Relaxed structures: amorphous SiO2/HfO2 with an oxide layer of 75% Te and 25% Ti

Each slab has the added oxide between SiO2 below and HfO2 above. Learned potentials melted, quenched and relaxed it. DFT then relaxed only its middle, for up to 12 steps.

A slab (Hf24O112Si24Te6Ti2), relaxed in r2SCAN:
168
Lattice="10.5 0 0 0 10.5 0 0 0 30" pbc="T T F"
O 1.223 1.496 5.484
O 0.797 4.043 5.476
O 8.543 4.627 5.452
O 10.306 6.548 5.474
O 5.775 4.204 5.713
O 3.434 2.932 5.768
O 0.224 9.252 5.812
Si 10.056 5 5.957
Si 1.808 2.898 6.092
Si 1.114 0.074 6.265
Si 7.151 4.893 6.276
O 6.842 6.506 6.309
O 2.092 7.518 6.305
O 2.669 10.062 6.318
Si 0.482 7.724 6.357
O 4.549 8.046 6.614
Si 4.738 3.371 6.67
Si 3.081 8.616 6.952
Si 5.918 7.465 7.245
O 5.706 2.26 7.441
O 0.391 0.531 7.633
O 10.038 4.964 7.588
O 1.788 3.089 7.73
O 7.397 4.171 7.723
O 6.677 8.809 7.727
O 8.363 1.619 7.818
O 4.088 4.281 7.867
O 0.072 7.45 7.932
Si 7.131 2.637 8.208
Si 9.507 0.617 8.44
O 5.611 6.534 8.538
O 2.691 8.867 8.518
O 8.942 9.605 8.545
Si 2.647 4.184 8.602
O 1.87 5.605 8.592
Si 0.286 5.98 8.613
Si 7.537 9.067 9.073
O 4.381 0.381 9.454
O 6.587 2.284 9.714
Si 3.593 9.482 9.764
O 9.805 1.097 9.968
O 10.1 5.862 10.048
Si 5.825 7.225 10.004
O 7.384 7.757 9.992
O 6.899 10.269 9.959
O 3.025 3.626 10.065
O 4.738 8.407 10.139
Si 5.787 0.917 10.172
O 2.515 9.534 10.999
O 9.913 3.446 11.076
O 7.833 4.87 11.055
Te 1.254 8.037 11.147
Si 9.464 4.998 11.316
O 5.645 6.326 11.286
Si 9.874 1.873 11.379
Si 3.611 3.852 11.571
O 5.346 1.091 11.698
O 5.25 3.918 11.708
Si 6.43 5.032 11.853
O 10.259 8.766 11.918
O 2.873 5.166 12.109
O 0.698 1.456 12.202
O 8.575 1.493 12.388
O 3.098 2.577 12.447
O 10.05 5.673 12.634
O 1.741 7.306 12.81
Si 1.673 2.306 13.196
Si 5.253 0.804 13.276
O 6.948 5.328 13.357
O 6.515 10.211 13.474
O 0.945 3.671 13.617
Ti 1.707 5.378 13.555
Te 8.375 10.486 13.599
O 8.498 7.707 13.838
O 3.96 10.494 13.785
O 1.367 9.566 13.872
O 5.596 2.164 14.111
Hf 0.078 8.032 14.063
Si 7.522 6.522 14.301
O 1.992 1.481 14.543
Si 2.501 10.421 14.582
O 2.862 5.064 14.887
O 6.118 7.156 14.883
O 0.829 6.469 15.027
O 8.122 0.736 15.29
O 8.277 5.721 15.548
Te 9.075 3.991 15.629
Te 4.685 2.826 15.77
O 10.281 8.951 15.881
O 2.703 9.977 16.095
O 5.884 4.058 16.477
Hf 2.043 5.76 16.616
O 5.488 1.399 16.676
O 0.03 4.491 16.707
O 5.161 9.064 16.715
Te 5.994 7.38 16.76
O 7.572 8.5 16.764
Hf 6.878 10.448 16.775
O 3.528 7.097 16.9
O 8.313 3.4 17.232
O 3.02 4.017 17.34
Hf 3.157 8.997 17.725
O 1.145 7.585 17.795
Te 10.263 8.928 17.772
O 7.952 0.435 18.255
O 1.248 10.077 18.425
O 8.159 5.613 18.522
Hf 6.561 4.208 18.57
O 4.31 10.338 18.614
O 1.266 5.157 18.704
O 4.827 5.395 18.701
Hf 9.795 4.15 18.802
Ti 3.367 4.009 19.09
O 5.067 2.928 19.197
O 10.347 2.328 19.3
O 3.048 7.738 19.643
O 2.685 2.401 19.748
O 7.924 3.156 19.655
O 6.436 7.778 19.724
O 9.962 7.701 19.824
Hf 1.187 0.973 20.04
Hf 4.534 1.107 20.034
Hf 8.269 1.24 20.045
Hf 1.256 6.673 19.996
Hf 8.132 6.766 20.142
Hf 4.781 6.725 20.161
O 9.911 5.237 20.55
O 9.902 0.104 20.595
O 6.438 0.461 20.555
O 3.007 5.286 20.579
O 6.504 5.327 20.588
O 2.873 0.033 20.688
O 1.177 1.267 22.218
O 4.684 1.263 22.212
O 8.189 1.264 22.212
O 1.187 6.519 22.226
O 4.693 6.518 22.218
O 8.188 6.517 22.221
O 1.184 3.993 22.416
O 4.687 3.99 22.403
O 8.187 3.989 22.412
O 1.182 9.239 22.418
O 4.683 9.238 22.411
O 8.187 9.236 22.414
Hf 2.938 5.109 22.702
Hf 6.437 5.107 22.7
Hf 9.935 5.108 22.708
Hf 2.933 10.356 22.701
Hf 6.436 10.352 22.695
Hf 9.933 10.356 22.702
Hf 1.183 2.52 23.802
Hf 4.685 2.521 23.794
Hf 8.184 2.516 23.799
Hf 1.184 7.772 23.812
Hf 4.686 7.769 23.805
Hf 8.185 7.769 23.808
O 2.933 1.228 24.169
O 6.436 1.224 24.164
O 9.931 1.225 24.175
O 2.938 3.669 24.224
O 6.432 3.666 24.225
O 9.933 3.667 24.232
O 2.943 6.477 24.177
O 6.436 6.474 24.178
O 9.934 6.476 24.183
O 2.934 8.92 24.232
O 6.434 8.918 24.228
O 9.933 8.92 24.236

A slab (Hf24O112Si24Te6Ti2), relaxed in r2SCAN:
168
Lattice="10.5 0 0 0 10.5 0 0 0 30" pbc="T T F"
O 5.078 5.465 5.437
O 4.267 8.167 5.384
O 4.216 2.88 5.512
O 3.462 0.288 5.627
O 9.48 2.924 5.824
O 1.594 2.156 5.906
O 6.843 3.628 5.876
O 1.657 8.867 6.023
Si 5.261 3.991 6.137
Si 5.203 6.975 6.063
Si 3.259 9.254 6.134
Si 3.172 1.799 6.183
O 6.788 7.422 6.165
O 10.28 0.239 6.259
O 8.656 5.58 6.346
O 9.494 8.159 6.395
Si 0.085 1.847 6.455
Si 8.335 3.964 6.451
Si 0.212 9.227 6.746
Si 8.275 7.118 6.827
O 4.516 6.729 7.502
O 4.916 3.97 7.749
O 3.715 9.208 7.704
O 3.427 1.845 7.794
O 8.313 3.641 8.031
O 0.013 2.103 8.056
O 8.092 7.309 8.447
O 0.502 9.185 8.364
Si 3.869 7.798 8.502
Si 4.4 2.756 8.723
Si 9.313 2.744 8.925
O 2.362 7.375 8.93
O 5.733 1.923 9.117
O 8.284 1.629 9.545
Si 1.028 8.112 9.457
O 10.404 6.981 9.691
O 4.804 7.955 9.816
O 3.597 3.391 9.95
Si 8.809 7.156 9.883
Si 6.905 2.111 10.229
O 10.026 3.346 10.246
O 2.804 0.584 10.379
O 8.296 5.862 10.688
O 8.447 8.539 10.665
O 7.009 3.605 10.814
O 1.24 8.948 10.815
O 0.247 0.873 11.193
O 5.743 5.827 11.163
Si 1.57 10.453 11.237
Si 5.118 7.307 11.273
O 6.579 1.184 11.516
Si 0.144 2.482 11.472
Si 3.137 3.451 11.501
Si 7.136 5.067 11.492
O 1.609 3.019 11.764
Te 4.133 0.411 11.914
O 3.284 4.92 12.049
O 6.224 8.227 12.033
O 3.739 7.384 12.103
Si 7.801 8.58 12.15
O 4.044 2.286 12.265
O 2.394 10.487 12.726
O 9.738 2.62 12.783
O 7.878 10.002 12.908
O 8.639 7.509 13.003
Si 6.852 0.741 13.071
O 7.42 5.019 13.094
O 0.916 7.617 13.361
Te 3.018 6.282 13.529
O 5.374 0.436 13.665
Si 9.976 7.595 13.945
O 7.59 1.831 13.998
Si 9.124 2.337 14.239
O 4.219 5 14.434
O 3.954 7.787 14.587
Ti 7.733 5.222 14.912
O 9.643 6.239 14.874
O 9.561 8.889 14.852
O 9.863 1.097 15.008
O 9.239 3.692 15.09
O 6.79 3.894 15.542
Te 2.647 0.396 15.678
O 6.383 6.423 15.677
Si 9.971 10.143 15.715
Hf 5.075 4.649 16.139
O 1.05 9.958 16.082
Hf 5.017 7.851 16.159
O 6.205 9.599 16.27
Te 10.467 5.191 16.38
O 2.257 1.898 16.733
O 4.682 2.703 16.711
Te 6.284 0.848 16.844
O 3.896 6.27 16.841
O 3.508 9.589 16.82
O 8.655 5.371 16.942
O 9.094 10.053 17.071
O 0.208 6.581 17.666
O 4.938 0.702 18.261
O 10.498 3.893 18.341
O 5.323 4.73 18.345
Hf 3.602 2.519 18.368
O 7.298 0.568 18.534
O 4.969 7.969 18.482
O 7.615 7.944 18.565
O 2.66 4.327 18.657
Hf 8.926 6.387 18.821
O 2.455 7.805 18.816
Ti 8.73 9.643 18.824
Hf 3.753 6.127 18.851
Hf 3.54 9.511 18.932
O 2.568 0.821 18.965
Te 8.998 2.752 19.02
O 8.063 4.423 19.218
O 9.894 8.312 19.424
O 9.915 0.426 19.451
O 5.061 2.641 19.993
Hf 1.145 4.335 20.104
Hf 6.222 4.434 20.137
Hf 6.278 7.912 20.14
Hf 6.113 0.86 20.214
Hf 1.058 7.639 20.228
Hf 1.101 0.959 20.302
O 10.348 5.929 20.259
O 5.069 6.158 20.421
O 4.933 9.667 20.425
O 10.239 2.739 20.487
O 7.56 2.437 20.602
O 2.369 6.014 20.636
O 7.57 6.296 20.619
O 2.014 9.556 20.644
O 7.55 9.644 20.606
O 2.257 2.649 20.69
O 1.133 0.857 22.313
O 6.383 0.854 22.313
O 1.133 4.355 22.314
O 6.38 4.356 22.314
O 1.133 7.856 22.312
O 6.383 7.852 22.312
O 3.66 0.857 22.514
O 8.913 0.853 22.512
O 3.661 4.359 22.513
O 8.911 4.351 22.514
O 3.662 7.857 22.511
O 8.911 7.854 22.51
Hf 2.55 2.607 22.797
Hf 7.8 2.602 22.799
Hf 2.549 6.108 22.798
Hf 7.8 6.103 22.797
Hf 2.55 9.605 22.797
Hf 7.801 9.604 22.797
Hf 5.136 0.855 23.9
Hf 10.389 0.852 23.9
Hf 5.135 4.356 23.901
Hf 10.386 4.351 23.9
Hf 5.138 7.855 23.899
Hf 10.386 7.852 23.899
O 1.184 2.604 24.27
O 3.99 2.608 24.326
O 6.431 2.604 24.269
O 9.243 2.601 24.325
O 1.184 6.106 24.271
O 3.993 6.109 24.324
O 6.435 6.107 24.272
O 9.244 6.102 24.322
O 1.184 9.604 24.27
O 3.992 9.605 24.324
O 6.433 9.607 24.269
O 9.243 9.602 24.324

A slab (Hf24O112Si24Te6Ti2), relaxed in r2SCAN:
168
Lattice="10.5 0 0 0 10.5 0 0 0 30" pbc="T T F"
O 6.141 0.869 5.343
O 5.346 5.989 5.521
O 4.824 8.987 5.464
O 8.602 1.873 5.63
O 6.362 3.542 5.569
O 3.577 0.885 5.963
Si 7.016 2.098 5.97
Si 4.957 0.007 6.071
O 0.947 1.643 6.104
O 10.083 3.88 6.093
Si 5.143 7.518 6.131
O 1.465 5.712 6.197
O 9.335 6.486 6.154
Si 9.977 2.309 6.439
Si 5.979 4.816 6.499
Si 10.425 5.354 6.649
O 6.708 7.78 6.611
Si 2.174 0.802 6.784
O 1.809 9.721 6.755
Si 7.979 6.825 7.029
O 3.753 7.246 6.994
O 7.331 5.355 7.218
Si 2.366 6.455 7.348
O 6.782 2.084 7.582
O 5.356 10.391 7.668
O 5.014 4.557 7.78
O 1.222 7.476 7.893
O 9.706 1.882 7.985
Si 1.21 9.049 8.103
O 10.347 5.186 8.265
O 8.545 7.534 8.349
Si 6.513 0.741 8.44
O 2.41 1.189 8.38
O 10.334 9.829 8.378
O 2.702 5.34 8.475
O 7.905 10.429 8.458
Si 9.359 0.531 8.819
Si 4.13 4.897 9.096
O 2.122 9.379 9.425
Si 2.534 0.406 9.808
Si 10.155 4.885 9.824
O 6.116 1.175 9.938
Si 8.557 7.276 9.956
O 10.183 3.331 10.204
O 8.799 5.683 10.248
O 4.779 5.976 10.18
O 3.693 3.884 10.312
O 9.481 0.892 10.402
O 9.842 8.109 10.537
O 3.881 0.211 10.689
O 1.526 1.294 10.682
O 0.884 5.517 10.66
O 7.251 7.769 10.776
Si 0.086 1.958 10.966
Si 5.358 0.613 11.259
Si 4.084 5.107 11.405
O 6.221 9.899 11.898
O 2.908 5.993 12.121
Si 10.118 8.423 12.108
Si 1.281 5.819 12.172
Si 7.066 8.522 12.232
O 5.15 1.74 12.4
O 0.72 9.581 12.385
O 0.156 2.286 12.541
O 4.961 4.39 12.535
O 0.431 7.1 12.7
O 8.647 8.752 12.733
O 2.796 2.913 12.931
Si 4.406 2.965 13.145
O 0.954 4.657 13.256
O 6.307 7.701 13.367
Si 1.257 3.048 13.456
Te 2.337 9.328 13.474
O 2.404 0.516 14.214
O 10.227 0.117 14.614
O 4.786 3.099 14.697
Te 5.007 7.027 14.865
O 1.066 2.613 14.996
O 1.648 8.61 15.053
O 4.452 8.851 15.102
O 8.025 1.869 15.21
O 9.427 4.606 15.21
Ti 0.936 0.855 15.591
Te 0.279 5.919 15.608
Te 8.388 0.035 15.718
O 6.26 6.893 16.226
O 6.905 4.25 16.291
O 3.483 6.829 16.296
Te 4.19 2.702 16.467
Te 8.505 3.352 16.452
O 1.591 4.967 16.532
Hf 3.079 8.805 16.711
O 5.725 1.736 16.764
O 2.106 0.167 16.976
O 9.796 0.619 16.974
O 9.884 6.605 17.09
O 7.198 10.177 17.167
O 4.467 4.412 17.285
Hf 6.338 5.625 17.886
Hf 2.805 5.8 18.078
O 1.996 7.797 18.202
O 4.171 9.616 18.2
O 8.198 4.58 18.39
Hf 6.213 0.704 18.573
O 7.937 1.942 18.554
O 0.955 2.173 18.657
O 4.643 6.675 18.66
O 7.696 7.035 18.686
O 4.303 1.745 18.771
Hf 2.515 0.633 19.02
Ti 9.732 0.833 18.993
O 0.96 5.405 19.049
Hf 9.537 5.962 18.992
O 0.663 10.144 19.318
O 8.613 10.064 19.497
O 2.995 4.318 19.596
O 6.079 4.339 19.655
O 6.077 9.617 19.871
Hf 4.47 8.264 19.985
Hf 7.907 3.284 20.074
Hf 1.042 3.538 20.097
Hf 1.255 8.36 20.104
Hf 7.706 8.407 20.143
Hf 4.508 3.181 20.183
O 9.625 4.447 20.415
O 9.766 7.474 20.412
O 2.847 9.644 20.361
O 6.252 1.909 20.557
O 9.654 1.917 20.555
O 2.62 2.002 20.648
O 2.758 7.103 20.625
O 6.126 7.243 20.724
O 0.954 3.12 22.247
O 4.448 3.122 22.245
O 7.956 3.119 22.244
O 0.953 8.369 22.242
O 4.448 8.371 22.242
O 7.955 8.37 22.24
O 0.957 0.593 22.437
O 4.456 0.597 22.436
O 7.957 0.594 22.438
O 0.958 5.841 22.438
O 4.455 5.845 22.437
O 7.958 5.843 22.432
Hf 2.705 1.714 22.73
Hf 6.207 1.711 22.728
Hf 9.708 1.711 22.73
Hf 2.706 6.962 22.728
Hf 6.208 6.961 22.723
Hf 9.708 6.96 22.725
Hf 0.957 4.376 23.831
Hf 4.456 4.379 23.828
Hf 7.958 4.377 23.825
Hf 0.956 9.624 23.827
Hf 4.455 9.628 23.826
Hf 7.957 9.624 23.825
O 2.705 3.086 24.202
O 6.205 3.087 24.196
O 9.707 3.084 24.2
O 2.704 8.336 24.198
O 6.206 8.335 24.191
O 9.706 8.332 24.194
O 2.707 0.277 24.256
O 6.206 0.275 24.255
O 9.707 0.274 24.256
O 2.709 5.528 24.258
O 6.209 5.527 24.252
O 9.705 5.526 24.254

A slab (Hf24O112Si24Te6Ti2), relaxed in r2SCAN:
168
Lattice="10.5 0 0 0 10.5 0 0 0 30" pbc="T T F"
O 1.266 4.502 5.383
O 0.423 7.21 5.491
O 9.204 5.132 5.56
O 2.024 1.841 5.708
O 6.231 4.824 5.748
O 7.524 7.031 5.816
O 1.295 9.807 5.776
Si 0.225 5.643 5.947
O 9.134 9.117 5.931
O 6.347 9.361 5.897
O 3.734 3.728 6.092
Si 2.143 3.384 6.212
Si 7.704 5.474 6.154
Si 0.193 8.676 6.216
O 3.873 10.435 6.3
Si 2.305 0.413 6.442
Si 7.675 8.526 6.378
Si 4.957 4.532 6.776
Si 5.14 9.681 6.973
O 4.251 5.845 7.414
O 0.579 5.734 7.541
O 7.866 5.01 7.703
O 4.654 8.32 7.712
O 1.551 3.405 7.754
O 0.396 8.59 7.808
O 2.048 0.667 8.025
O 5.615 3.677 7.993
O 7.579 8.41 8.003
O 5.914 10.472 8.174
O 7.849 2.363 8.442
Si 7.139 3.821 8.522
Si 4.088 7.032 8.502
Si 1.022 4.642 8.665
O 2.556 7.418 8.852
Si 7.001 9.549 8.998
Si 1.189 8.236 9.156
O 8.303 10.475 9.367
O 2.314 4.999 9.543
Si 2.387 0.308 9.586
O 4.951 6.416 9.748
Si 8.456 1.543 9.775
O 10.28 4.761 9.767
O 3.919 10.446 9.947
O 6.834 4.382 10.026
O 1.476 9.548 10.007
O 9.976 2.081 10.098
O 0.205 7.338 10.058
O 6.173 9.035 10.283
O 1.946 1.491 10.554
Si 5.49 5.11 10.581
Si 10.023 6.07 10.74
O 4.29 4.031 10.851
Si 2.77 4.593 11.038
O 8.438 6.362 11.048
Si 4.901 9.735 11.041
O 7.526 1.737 11.088
Si 0.7 2.27 11.209
O 1.574 3.64 11.599
O 4.012 8.54 11.703
O 3.008 5.961 11.874
O 5.922 5.696 12.049
O 5.496 0.34 12.068
O 0.128 5.892 12.24
Si 7.051 0.841 12.38
O 0.019 1.745 12.56
Si 3.29 7.393 12.568
O 7.939 10.028 12.593
Te 7.653 5.904 12.768
O 1.794 7.848 13.033
Si 0.61 6.814 13.508
O 7.278 7.519 13.486
O 7.272 1.788 13.677
O 4.151 7.2 13.937
O 9.904 7.693 14.064
Hf 8.562 9.134 14.24
Te 0.205 1.809 14.516
O 9.787 0.185 14.71
O 1.083 5.832 14.702
O 9.502 3.084 14.956
O 5.632 0.741 15.234
Si 6.835 1.867 15.264
O 6.614 3.471 15.435
O 3.381 2.768 15.542
Te 3.368 7.612 15.639
Te 3.259 0.952 15.922
O 7.593 9.092 15.915
O 4.701 8.768 16.161
O 3.961 5.966 16.306
Te 0.007 5.534 16.439
O 7.598 1.314 16.647
O 1.212 4.169 16.711
Te 6.583 4.742 16.938
Hf 6.206 10.033 16.913
O 1.672 1.114 16.962
Hf 3.202 4.167 17.026
O 1.033 7.008 17.064
O 4.52 0.907 17.355
O 5.103 3.805 17.543
O 7.559 3.762 18.225
O 5.924 8.637 18.54
O 3.014 2.757 18.639
O 10.262 5.516 18.627
O 9.91 0.311 18.733
O 10.073 2.808 18.672
O 2.905 5.327 18.747
O 6.197 5.878 18.736
Hf 8.35 1.744 18.783
O 6.446 0.66 18.861
O 3.219 7.859 18.918
Hf 1.193 1.551 19.008
O 2.966 0.316 19.098
Hf 1.407 6.709 19.073
Ti 4.544 1.456 19.224
Ti 4.917 7.181 19.346
O 1.035 8.392 20.107
O 8.245 8.467 20.113
O 4.93 3.019 20.233
Hf 9.947 4.228 20.223
Hf 6.66 4.474 20.243
Hf 3.074 4.112 20.339
Hf 6.599 9.574 20.296
Hf 9.832 9.581 20.338
O 8.174 3.012 20.391
Hf 2.938 9.372 20.379
O 1.291 3.081 20.458
O 8.233 0.445 20.741
O 1.172 0.349 20.775
O 4.734 0.345 20.759
O 8.289 5.515 20.776
O 1.276 5.608 20.776
O 4.732 5.623 20.75
O 4.88 8.297 20.784
O 3.001 4.464 22.415
O 6.504 4.456 22.419
O 10 4.459 22.416
O 2.995 9.71 22.415
O 6.502 9.707 22.42
O 9.992 9.71 22.419
O 3.001 1.734 22.617
O 6.501 1.731 22.624
O 9.999 1.735 22.619
O 2.999 6.987 22.601
O 6.498 6.98 22.609
O 9.996 6.984 22.605
Hf 1.248 0.62 22.905
Hf 4.749 0.62 22.911
Hf 8.25 0.617 22.912
Hf 1.247 5.869 22.893
Hf 4.746 5.867 22.899
Hf 8.248 5.865 22.899
Hf 3.001 3.206 24.001
Hf 6.502 3.202 24.006
Hf 10.002 3.205 24.003
Hf 6.499 8.448 23.999
Hf 9.997 8.449 23.997
Hf 2.997 8.45 23.994
O 1.252 2.054 24.432
O 4.75 2.054 24.438
O 8.252 2.052 24.44
O 1.25 4.495 24.366
O 4.748 4.493 24.371
O 8.253 4.493 24.374
O 1.248 7.299 24.421
O 4.745 7.298 24.425
O 8.247 7.296 24.426
O 1.244 9.739 24.37
O 4.743 9.738 24.373
O 8.246 9.737 24.379

A slab (Hf24O112Si24Te6Ti2), relaxed in r2SCAN:
168
Lattice="10.5 0 0 0 10.5 0 0 0 30" pbc="T T F"
O 4.432 2.27 5.272
O 1.666 3.479 5.389
O 6.175 0.134 5.557
O 9.395 3.806 5.616
O 7.003 2.709 5.69
O 8.606 9.774 5.941
Si 5.783 1.675 5.999
Si 3.135 2.977 6.005
O 7.207 5.324 6.232
O 6.801 7.912 6.214
Si 0.353 3.848 6.34
Si 7.929 3.869 6.343
O 0.163 8.031 6.264
Si 7.053 9.508 6.384
O 0.58 0.2 6.497
O 3.737 4.37 6.57
O 2.503 6.864 6.717
Si 10.016 9.482 6.681
O 2.725 1.775 7.011
O 0.433 5.36 6.957
Si 6.63 6.561 7.119
Si 0.928 6.899 7.17
Si 3.577 5.791 7.316
O 5.041 6.431 7.408
Si 1.262 1.297 7.5
O 0.365 2.667 7.487
O 5.627 1.62 7.634
O 8.175 3.65 7.929
O 6.676 9.743 7.957
O 9.646 9.429 8.249
O 7.392 6.573 8.564
Si 6.426 0.661 8.691
O 2.892 5.455 8.747
O 0.65 7.372 8.725
O 1.536 0.612 8.929
O 7.923 1.244 8.954
Si 7.827 2.843 9.245
O 3.058 8.89 9.216
Si 10.339 8.564 9.407
O 6.302 3.191 9.748
O 5.504 0.436 9.945
Si 2.252 9.999 9.898
Si 7.7 7.13 10.056
Si 2.893 5.146 10.345
O 9.066 8.05 10.307
O 8.789 3.297 10.45
O 0.701 9.38 10.524
O 6.512 8.005 10.719
O 1.578 4.244 10.854
O 4.307 4.462 10.874
O 8.026 5.844 10.951
O 3.084 0.294 11.127
Si 5.556 3.452 11.17
O 2.698 6.529 11.168
Si 4.673 0.562 11.3
Si 8.316 4.391 11.551
O 4.933 2.096 11.838
O 6.824 3.952 12.136
Si 6.414 8.69 12.195
Si 0.797 4.183 12.302
O 5.456 10.005 12.275
O 9.679 4.499 12.439
O 0.477 7.553 12.373
Ti 9.874 8.994 12.412
Si 1.911 6.813 12.545
O 10.475 0.194 12.672
O 7.973 8.958 12.673
O 0.971 2.699 12.939
O 1.535 5.343 13.205
O 5.665 7.634 13.193
O 2.9 7.74 13.43
Si 0.302 1.423 13.66
Si 4.349 7.662 14.145
O 9.334 1.881 14.272
O 10.033 8.763 14.412
O 6.69 1.705 14.598
O 1.282 0.999 14.889
O 4.331 6.355 15.063
O 4.512 9.017 15.083
Te 5.161 2.304 15.624
Te 8.64 8.396 15.555
Te 8.255 1.679 15.806
O 5.837 4.01 15.993
O 8.291 10.278 16.028
O 3.174 4 16.472
Te 1.157 0.36 16.717
Hf 4.617 5.446 16.762
O 9.685 7.798 16.961
Te 4.758 9.06 16.984
O 6.044 1.563 17.107
O 10.227 1.656 17.069
Te 1.491 4.726 17.127
O 5.742 7.391 17.104
O 2.716 1.275 17.153
O 2.98 8.614 17.335
O 2.752 6.057 17.73
O 1.427 3.404 18.554
O 0.446 5.649 18.661
O 5.135 5.55 18.759
O 8.057 0.662 18.947
O 4.551 3.053 18.936
O 8.037 3.132 18.869
O 7.93 8.449 18.894
O 1.009 0.67 19.004
O 8.041 5.927 18.973
O 1.04 8.281 19.004
O 4.553 0.536 19.068
Hf 9.652 7.284 19.088
Ti 2.711 7.549 19.149
Hf 2.922 1.884 19.226
Hf 6.301 1.949 19.225
Hf 9.676 1.887 19.176
O 4.535 8.199 19.183
Hf 6.371 7.177 19.307
Hf 4.586 4.525 20.418
Hf 8.099 4.553 20.422
Hf 1.066 4.677 20.417
O 9.936 3.434 20.495
O 2.757 6.075 20.549
Hf 0.989 9.794 20.519
Hf 8.005 9.816 20.471
O 9.742 8.705 20.634
Hf 4.558 9.759 20.575
O 6.324 3.445 20.68
O 2.756 3.473 20.671
O 2.741 8.735 20.704
O 6.317 8.682 20.797
O 2.766 0.744 20.934
O 6.321 0.739 20.918
O 9.777 0.746 20.905
O 9.831 6.009 20.9
O 6.293 5.97 20.962
O 1.045 4.871 22.579
O 4.544 4.874 22.577
O 8.053 4.873 22.578
O 1.046 10.121 22.578
O 4.547 10.125 22.578
O 8.054 10.121 22.578
O 1.045 2.149 22.774
O 8.043 2.15 22.776
O 4.542 2.152 22.771
O 1.042 7.399 22.777
O 4.542 7.401 22.774
O 8.039 7.399 22.776
Hf 2.793 1.038 23.061
Hf 6.292 1.04 23.062
Hf 9.794 1.036 23.061
Hf 2.791 6.289 23.063
Hf 6.29 6.288 23.064
Hf 9.791 6.286 23.064
Hf 1.045 3.623 24.163
Hf 4.543 3.624 24.161
Hf 8.046 3.623 24.163
Hf 1.043 8.874 24.163
Hf 4.543 8.874 24.163
Hf 8.043 8.873 24.163
O 2.793 4.919 24.536
O 6.294 4.917 24.533
O 9.795 4.918 24.538
O 2.792 10.169 24.534
O 6.295 10.168 24.532
O 9.795 10.167 24.536
O 2.795 2.477 24.587
O 6.291 2.478 24.587
O 9.794 2.477 24.585
O 2.793 7.729 24.588
O 6.289 7.727 24.591
O 9.79 7.726 24.588
